Relaxed surfaces of SnCd9Mg26Te36 (P-4m2)

Miller indices refer to the conventional cell with roughly a = 13.7 Å, c = 12.8 Å. A slab's termination, or an adsorbate's site, needn't be the most stable one. Unless it was free, the lattice is the bulk crystal's, which may come from another functional.

A (100) slab (9 Cd, 26 Mg, 1 Sn and 36 Te atoms), relaxed in r2SCAN with the first 24 atoms held:
72
Lattice="12.9814 0 0 0 13.8219 0 0 0 25.9343" pbc="T T F"
Te 11.205 0 11.598
Te 4.828 0 11.794
Mg 3.285 2.337 11.759
Mg 9.697 2.342 11.764
Te 4.859 4.641 11.778
Te 11.365 4.6 11.799
Mg 3.22 6.911 11.797
Mg 9.767 6.911 11.794
Te 4.859 9.181 11.778
Te 11.365 9.222 11.799
Mg 3.285 11.485 11.759
Mg 9.697 11.48 11.764
Sn 0 0 14.101
Cd 6.491 0 14.101
Te 8.153 2.307 14.101
Te 1.776 2.503 14.101
Cd 6.496 4.619 14.101
Mg 12.973 4.643 14.101
Te 1.618 6.911 14.101
Te 8.179 6.911 14.101
Cd 6.496 9.203 14.101
Mg 12.973 9.178 14.101
Te 1.776 11.319 14.101
Te 8.153 11.515 14.101
Te 4.927 0 6.99
Te 11.48 0 6.987
Te 4.915 4.617 6.977
Te 4.915 9.205 6.977
Te 11.501 4.595 7.074
Te 11.501 9.227 7.074
Mg 3.664 2.307 7.725
Mg 10.191 2.29 7.724
Mg 3.644 6.911 7.729
Mg 10.219 6.911 7.724
Mg 3.664 11.515 7.725
Mg 10.191 11.532 7.724
Mg 12.932 0 9.348
Cd 6.408 0 9.388
Cd 6.413 4.637 9.36
Mg 12.944 4.599 9.438
Cd 6.413 9.185 9.36
Mg 12.944 9.223 9.438
Te 1.585 2.294 9.533
Te 8.075 2.321 9.488
Te 1.572 6.911 9.539
Te 8.133 6.911 9.514
Te 1.585 11.527 9.533
Te 8.075 11.501 9.488
Te 4.787 0 16.373
Te 4.815 4.64 16.388
Te 11.318 4.593 16.358
Te 4.815 9.182 16.388
Te 11.318 9.229 16.358
Mg 3.233 2.333 16.518
Mg 9.649 2.33 16.519
Mg 3.17 6.911 16.475
Mg 9.725 6.911 16.475
Mg 3.233 11.489 16.518
Mg 9.649 11.492 16.519
Te 11.193 0 16.635
Cd 6.947 0 18.136
Mg 0.429 4.602 18.146
Mg 0.429 9.22 18.146
Mg 0.433 0 18.239
Cd 6.958 4.644 18.151
Cd 6.958 9.178 18.151
Te 1.734 2.315 18.842
Te 1.704 6.911 18.824
Te 1.734 11.507 18.842
Te 8.238 2.321 18.912
Te 8.348 6.911 18.89
Te 8.238 11.501 18.912

A (111) slab (18 Cd, 52 Mg, 2 Sn and 72 Te atoms), relaxed in r2SCAN with the first 68 atoms held:
144
Lattice="18.9621 0 0 8.8871 16.7506 0 0 0 30.0019" pbc="T T F"
Te 12.86 2.039 11.435
Te 25.091 13.181 11.439
Mg 14.027 4.576 11.728
Mg 10.62 10.249 11.733
Mg 26.177 15.745 11.793
Te 16.785 4.349 12.093
Te 13.38 9.952 12.105
Te 9.982 15.523 12.118
Cd 2.248 1.352 12.366
Cd 17.889 6.948 12.408
Cd 14.515 12.542 12.414
Te 5.055 1.128 12.694
Te 20.712 6.755 12.69
Te 17.329 12.336 12.755
Mg 6.119 3.685 13.038
Mg 21.799 9.312 13.038
Mg 18.437 14.891 13.04
Te 8.859 3.264 13.361
Te 5.615 9.073 13.38
Te 21.22 14.674 13.357
Mg 13.428 0.485 13.706
Sn 10.075 6.06 13.706
Mg 6.722 11.634 13.706
Te 9.504 11.412 14.032
Te 16.204 0.252 14.055
Te 13.115 5.823 14.051
Mg 17.317 2.812 14.372
Mg 14.027 8.441 14.374
Mg 10.594 13.978 14.374
Te 20.093 2.593 14.657
Te 16.785 8.183 14.718
Te 13.363 13.74 14.722
Cd 21.23 5.175 14.998
Cd 17.902 10.767 15.046
Cd 14.515 16.325 15.004
Te 5.088 4.964 15.307
Te 20.722 10.577 15.294
Te 17.329 16.081 15.319
Mg 21.823 13.126 15.619
Mg 9.534 1.873 15.684
Mg 6.119 7.542 15.679
Te 12.321 1.715 15.977
Te 24.596 12.883 15.973
Te 8.859 7.393 16.188
Mg 13.454 4.261 16.334
Mg 10.081 9.895 16.324
Mg 25.684 15.448 16.317
Te 16.22 4.053 16.637
Te 12.86 9.631 16.633
Te 9.504 15.225 16.642
Mg 1.733 1.038 16.895
Mg 17.317 6.614 16.975
Mg 13.957 12.194 16.98
Te 4.493 0.799 17.307
Te 20.093 6.427 17.282
Te 16.724 11.946 17.342
Cd 5.631 3.387 17.61
Cd 21.21 9.012 17.61
Cd 17.902 14.513 17.61
Te 8.451 3.18 17.913
Te 5.055 8.787 17.938
Te 20.722 14.35 17.878
Mg 12.912 0.16 18.24
Mg 6.191 11.328 18.245
Mg 9.534 5.73 18.325
Te 12.321 5.515 18.578
Te 8.968 11.096 18.583
Te 24.577 16.679 18.587
Te 17.596 4.092 7.2
Te 10.645 16.351 7.262
Te 14.175 10.096 7.407
Cd 19.034 1.725 7.9
Te 21.318 6.828 8.008
Te 5.994 1.353 8.052
Te 17.954 12.403 8.086
Cd 11.847 10.89 8.313
Mg 18.675 6.367 8.426
Mg 3.367 1.474 8.491
Mg 15.292 12.405 8.477
Te 6.054 9.212 8.575
Te 9.693 3.682 8.702
Te 21.808 14.754 8.659
Mg 22.32 9.142 9.01
Mg 7.022 3.634 9.104
Mg 19.118 14.656 9.062
Te 13.553 5.917 9.34
Te 16.704 0.316 9.374
Mg 10.862 5.935 9.64
Mg 7.111 11.438 9.586
Te 9.847 12.08 9.592
Cd 11.005 14.825 9.606
Mg 13.966 0.283 9.65
Cd 16.966 3.099 9.7
Cd 14.484 8.486 9.873
Te 17.362 8.337 9.977
Te 1.707 2.962 10.112
Te 13.826 14.123 10.055
Mg 21.816 5.518 10.402
Mg 15.102 16.652 10.419
Mg 18.358 10.978 10.453
Te 5.634 5.296 10.792
Te 21.153 10.857 10.798
Te 17.872 16.396 10.765
Mg 10.074 2.237 11.037
Mg 6.654 7.91 10.995
Te 9.463 7.869 10.987
Mg 22.283 13.428 11.063
Mg 16.795 2.516 18.98
Mg 13.42 8.07 18.986
Mg 10.092 13.699 18.974
Te 19.589 2.245 19.131
Te 16.225 7.893 19.189
Te 12.859 13.45 19.188
Mg 20.67 4.813 19.573
Mg 14.032 15.99 19.6
Mg 17.357 10.448 19.701
Te 4.477 4.616 19.88
Te 20.175 10.268 19.912
Te 16.805 15.797 19.878
Cd 5.83 7.12 20.232
Mg 13.157 3.529 20.345
Mg 9.863 9.12 20.32
Te 23.95 12.816 20.312
Cd 20.931 13.154 20.425
Cd 9.115 1.74 20.469
Mg 25.635 15.022 20.491
Te 11.899 1.181 20.576
Te 8.55 6.806 20.703
Mg 17.046 5.918 20.932
Mg 13.759 11.517 20.946
Te 15.727 3.582 21.283
Te 12.395 9.188 21.287
Te 9.199 14.873 21.336
Mg 20.879 8.159 21.539
Mg 5.545 2.654 21.62
Cd 23.663 10.593 21.747
Mg 17.671 13.89 21.732
Te 3.963 0.384 21.829
Sn 1.145 0.938 21.79
Te 19.576 5.829 21.914
Te 16.25 11.529 21.965
Te 4.463 8.134 22.637
Te 7.945 2.832 22.658
Te 20.1 13.845 22.854

A (211) slab (18 Cd, 52 Mg, 2 Sn and 72 Te atoms), relaxed in r2SCAN with the first 54 atoms held:
144
Lattice="18.9621 0 0 1.188 23.4349 0 0 0 25.3596" pbc="T T F"
Mg 13.428 4.745 10.722
Mg 7.884 20.352 10.701
Mg 1.182 12.549 10.752
Te 3.365 1.154 10.919
Te 10.168 8.94 10.924
Te 16.845 16.764 10.938
Mg 6.123 1.512 11.157
Mg 12.936 9.258 11.156
Mg 19.605 17.127 11.246
Te 2.821 5.724 11.386
Te 16.25 21.358 11.435
Te 9.503 13.557 11.465
Cd 5.635 6.031 11.638
Cd 12.323 13.8 11.663
Cd 19.07 21.66 11.656
Te 14.535 2.439 11.883
Te 2.295 10.254 11.884
Te 9.017 18.071 11.886
Mg 17.313 2.778 12.126
Mg 5.072 10.585 12.126
Mg 11.804 18.317 12.109
Te 14.021 6.959 12.345
Te 1.759 14.794 12.338
Te 8.223 22.586 12.333
Mg 16.797 7.301 12.589
Mg 4.541 15.113 12.571
Sn 11.263 22.924 12.58
Te 6.77 3.692 12.792
Te 13.501 11.469 12.771
Te 1.245 19.339 12.838
Mg 9.53 4.096 13.044
Mg 16.268 11.824 13.03
Mg 4.021 19.64 13.034
Te 18.4 0.483 13.306
Te 6.208 8.292 13.262
Te 12.896 16.042 13.301
Cd 2.262 0.759 13.507
Cd 9.015 8.613 13.496
Cd 15.71 16.377 13.517
Te 17.904 4.994 13.749
Te 5.629 12.809 13.75
Te 12.479 20.403 13.837
Mg 1.729 5.281 13.915
Mg 8.402 13.156 14.003
Mg 15.219 20.907 14.001
Te 17.365 9.523 14.211
Te 5.134 17.332 14.186
Te 10.683 1.918 14.354
Mg 1.182 9.874 14.414
Mg 7.91 17.668 14.437
Mg 13.465 2.052 14.451
Te 16.863 14.033 14.644
Te 10.132 6.286 14.667
Te 4.553 21.848 14.671
Te 3.246 4.141 6.991
Te 10.02 11.695 7.007
Te 16.702 19.563 7.005
Te 14.84 0.451 7.507
Te 2.606 8.395 7.523
Te 9.281 16.099 7.52
Mg 5.673 4.096 8.049
Mg 12.446 11.823 8.051
Mg 19.13 19.62 8.059
Te 14.265 4.961 8.159
Te 2.042 12.758 8.187
Te 8.703 20.719 8.166
Cd 17.25 0.982 8.485
Te 7.036 1.777 8.548
Cd 5.012 8.867 8.535
Cd 11.679 16.646 8.498
Te 13.859 9.537 8.556
Te 1.538 17.316 8.62
Mg 11.192 20.94 8.919
Mg 16.732 5.311 8.98
Te 6.702 6.538 9.021
Mg 4.507 13.118 8.988
Te 13.38 14.308 9.047
Te 1.159 22.077 9.009
Mg 9.566 2.102 9.321
Mg 16.368 9.83 9.413
Mg 4.06 17.613 9.42
Cd 2.381 3.567 9.493
Cd 15.849 19.219 9.545
Te 18.461 3.208 9.612
Cd 9.195 11.401 9.555
Te 12.934 18.864 9.637
Te 6.271 11.072 9.684
Mg 9.288 6.649 9.819
Mg 15.968 14.451 9.846
Te 12.377 23.368 9.801
Mg 3.723 22.246 9.857
Te 17.907 7.65 10.028
Mg 14.076 0.275 10.096
Mg 1.793 8.052 10.089
Te 5.659 15.462 10.059
Mg 8.53 15.879 10.096
Te 10.612 4.365 10.511
Te 17.344 12.186 10.501
Te 5.074 19.948 10.51
Mg 13.131 6.497 15.004
Mg 0.793 14.398 14.991
Mg 7.442 22.199 15.038
Te 2.761 2.979 15.153
Te 9.462 10.844 15.197
Te 16.219 18.597 15.234
Mg 6.777 10.428 15.314
Mg 13.531 18.192 15.317
Cd 5.577 3.271 15.388
Cd 12.483 10.92 15.384
Cd 19.105 18.95 15.431
Te 2.084 7.485 15.522
Te 15.795 23.155 15.528
Te 8.832 15.324 15.667
Mg 6.209 14.832 15.814
Mg 17.431 0.184 15.953
Mg 4.77 7.781 15.965
Mg 11.606 15.532 15.958
Te 13.833 4.137 16.198
Te 1.298 11.993 16.187
Te 8.161 19.801 16.157
Mg 16.587 4.447 16.319
Cd 8.053 5.916 16.259
Cd 14.802 13.648 16.258
Cd 2.53 21.538 16.33
Mg 9.136 0.763 16.373
Mg 16.094 8.471 16.419
Mg 3.487 16.454 16.43
Mg 10.862 19.973 16.433
Te 6.497 0.969 16.706
Te 13.383 8.672 16.728
Te 0.858 16.595 16.722
Mg 3.886 12.189 16.848
Mg 13.698 22.797 17.05
Mg 0.975 3.77 17.179
Te 12.424 13.165 17.232
Te 5.699 5.463 17.288
Te 19.113 21.136 17.306
Te 5.399 9.987 17.531
Te 12.12 17.729 17.525
Te 17.736 2.256 17.657
Te 17.253 6.62 17.993
Te 4.733 14.604 17.986
Te 11.368 22.287 18.059
Sn 1.171 6.516 18.179
